Relaxed crystal structures

TmCrGe (P-6m2), relaxed in r2SCAN:
{"group": "P-6m2", "cell": {"a": 4.38, "c": 3.629}, "sites": [["Tm", "1a", 0, 0, 0], ["Cr", "1d", "1/3", "2/3", 0.5], ["Ge", "1f", "2/3", "1/3", 0.5]]}

TmCrGe (Pnma), relaxed in r2SCAN:
{"group": "Pnma", "cell": {"a": 6.982, "b": 4.163, "c": 8.068}, "sites": [["Tm", "4c", 0.0327, 0.25, 0.6798], ["Cr", "4c", 0.1265, 0.25, 0.049], ["Ge", "4c", 0.2555, 0.25, 0.3712]]}

TmCrGe (P4/nmm), relaxed in r2SCAN:
{"group": "P4/nmm", "origin": 1, "cell": {"a": 4.059, "c": 7.1}, "sites": [["Tm", "2c", 0, 0.5, 0.6667], ["Cr", "2a", 0, 0, 0], ["Ge", "2c", 0, 0.5, 0.2433]]}

TmCrGe (I4/mmm), relaxed in r2SCAN:
{"group": "I4/mmm", "cell": {"a": 4.024, "c": 14.358}, "sites": [["Tm", "4e", 0, 0, 0.3315], ["Cr", "4c", 0, 0.5, 0], ["Ge", "4e", 0, 0, 0.1223]]}

TmCrGe (P-62m), relaxed in r2SCAN:
{"group": "P-62m", "cell": {"a": 7.052, "c": 4.077}, "sites": [["Tm", "3g", 0.5861, 0, 0.5], ["Cr", "3f", 0.24, 0, 0], ["Ge", "2c", "1/3", "2/3", 0], ["Ge", "1b", 0, 0, 0.5]]}

TmCrGe (Cmcm), relaxed in r2SCAN:
{"group": "Cmcm", "cell": {"a": 3.864, "b": 10.634, "c": 5.658}, "sites": [["Tm", "4c", 0, 0.304, 0.25], ["Cr", "4a", 0, 0, 0], ["Ge", "4c", 0, 0.6022, 0.25]]}

TmCrGe (Pnma), relaxed in r2SCAN:
{"group": "Pnma", "cell": {"a": 14.075, "b": 4.102, "c": 8.11}, "sites": [["Tm", "4c", 0.1044, 0.25, 0.4383], ["Tm", "4c", 0.3585, 0.25, 0.3075], ["Cr", "4c", 0.0661, 0.25, 0.0621], ["Cr", "4c", 0.3095, 0.25, 0.6751], ["Ge", "4c", -0.006, 0.25, 0.7573], ["Ge", "4c", 0.2514, 0.25, -0.0047]]}

TmCrGe (Pnma), relaxed in r2SCAN:
{"group": "Pnma", "cell": {"a": 6.984, "b": 4.188, "c": 15.924}, "sites": [["Tm", "4c", 0.9752, 0.25, 0.2206], ["Tm", "4c", 0.8406, 0.25, 0.4394], ["Cr", "4c", 0.0041, 0.25, 0.9385], ["Cr", "4c", 0.8455, 0.25, 0.6518], ["Ge", "4c", 0.7337, 0.25, 0.8148], ["Ge", "4c", 0.7558, 0.25, 0.0653]]}

TmCrGe (Amm2), relaxed in r2SCAN:
{"group": "Amm2", "cell": {"a": 4.163, "b": 20.084, "c": 6.988}, "sites": [["Tm", "2a", 0, 0, 0.59], ["Tm", "4e", 0.5, 0.0996, 0.9213], ["Tm", "4e", 0.5, 0.2259, 0.2869], ["Cr", "2b", 0.5, 0, 0.2523], ["Cr", "4d", 0, 0.1014, 0.2627], ["Cr", "4d", 0, 0.1707, 0.611], ["Ge", "2a", 0, 0, 0.0168], ["Ge", "4e", 0.5, 0.1013, 0.5008], ["Ge", "4d", 0, 0.1999, 0.9948]]}

TmCrGe (P-6), relaxed in r2SCAN:
{"group": "P-6", "cell": {"a": 12.077, "c": 4.164}, "sites": [["Tm", "3j", 0.1958, 0.1338, 0], ["Tm", "3k", 0.3947, 0.8594, 0.5], ["Tm", "3k", 0.7186, 0.5285, 0.5], ["Cr", "3k", 0.0884, 0.2627, 0.5], ["Cr", "3j", 0.5897, 0.8406, 0], ["Cr", "3j", 0.9259, 0.5141, 0], ["Ge", "1b", 0, 0, 0.5], ["Ge", "1c", "1/3", "2/3", 0], ["Ge", "1e", "2/3", "1/3", 0], ["Ge", "3j", 0.3356, -0.0021, 0], ["Ge", "3k", 0.6707, 0.0043, 0.5]]}

TmCrGe (Imma), relaxed in r2SCAN:
{"group": "Imma", "cell": {"a": 4.021, "b": 4.149, "c": 54.757}, "sites": [["Tm", "4e", 0, 0.25, 0.0836], ["Tm", "4e", 0, 0.25, 0.2764], ["Tm", "4e", 0, 0.25, 0.6278], ["Tm", "4e", 0, 0.25, 0.8197], ["Cr", "4e", 0, 0.25, 0.0142], ["Cr", "4e", 0, 0.25, 0.4591], ["Cr", "4e", 0, 0.25, 0.5137], ["Cr", "4e", 0, 0.25, 0.9595], ["Ge", "4e", 0, 0.25, 0.1367], ["Ge", "4e", 0, 0.25, 0.3292], ["Ge", "4e", 0, 0.25, 0.5717], ["Ge", "4e", 0, 0.25, 0.767]]}
